Relaxed crystal structures

BaCl2 (Fm-3m), relaxed in r2SCAN:
{"group": "Fm-3m", "cell": {"a": 7.341}, "sites": [["Ba", "4a", 0, 0, 0], ["Cl", "8c", 0.25, 0.25, 0.25]]}

BaPbCl4 (I41/amd), relaxed in r2SCAN:
{"group": "I4_1/amd", "origin": 1, "cell": {"a": 7.18, "c": 14.302}, "sites": [["Ba", "4a", 0, 0, 0], ["Pb", "4b", 0, 0, 0.5], ["Cl", "16f", 0.2613, 0.25, 0.125]]}

Ba2CaCl6 (P-62m), relaxed in r2SCAN:
{"group": "P-62m", "cell": {"a": 8.018, "c": 4.326}, "sites": [["Ca", "1b", 0, 0, 0.5], ["Ba", "2c", "1/3", "2/3", 0], ["Cl", "3f", 0.2407, 0, 0], ["Cl", "3g", 0.5936, 0, 0.5]]}

LiBaCl3 (Cmcm), relaxed in r2SCAN:
{"group": "Cmcm", "cell": {"a": 4.232, "b": 12.315, "c": 9.482}, "sites": [["Ba", "4c", 0, 0.2536, 0.25], ["Li", "4a", 0, 0, 0], ["Cl", "4c", 0, 0.9406, 0.25], ["Cl", "8f", 0, 0.6372, 0.0546]]}

LiBaCl3 (Ama2), relaxed in r2SCAN:
{"group": "Ama2", "cell": {"a": 9.315, "b": 12.371, "c": 4.438}, "sites": [["Li", "4a", 0, 0, 0.059], ["Ba", "4b", 0.25, 0.2554, -0.0993], ["Cl", "4b", 0.25, 0.9415, -0.087], ["Cl", "8c", 0.0584, 0.6433, -0.1049]]}

LiBaCl3 (I4/mcm), relaxed in r2SCAN:
{"group": "I4/mcm", "cell": {"a": 6.876, "c": 10.005}, "sites": [["Ba", "4b", 0, 0.5, 0.25], ["Li", "4c", 0, 0, 0], ["Cl", "4a", 0, 0, 0.25], ["Cl", "8h", 0.1959, 0.6959, 0]]}

LiBaCl3 (Imma), relaxed in PBE0:
{"group": "Imma", "cell": {"a": 6.875, "b": 9.922, "c": 7.082}, "sites": [["Ba", "4e", 0, 0.25, 0.5122], ["Li", "4a", 0, 0, 0], ["Cl", "4e", 0, 0.25, 0.0831], ["Cl", "8g", 0.25, 0.9546, 0.25]]}
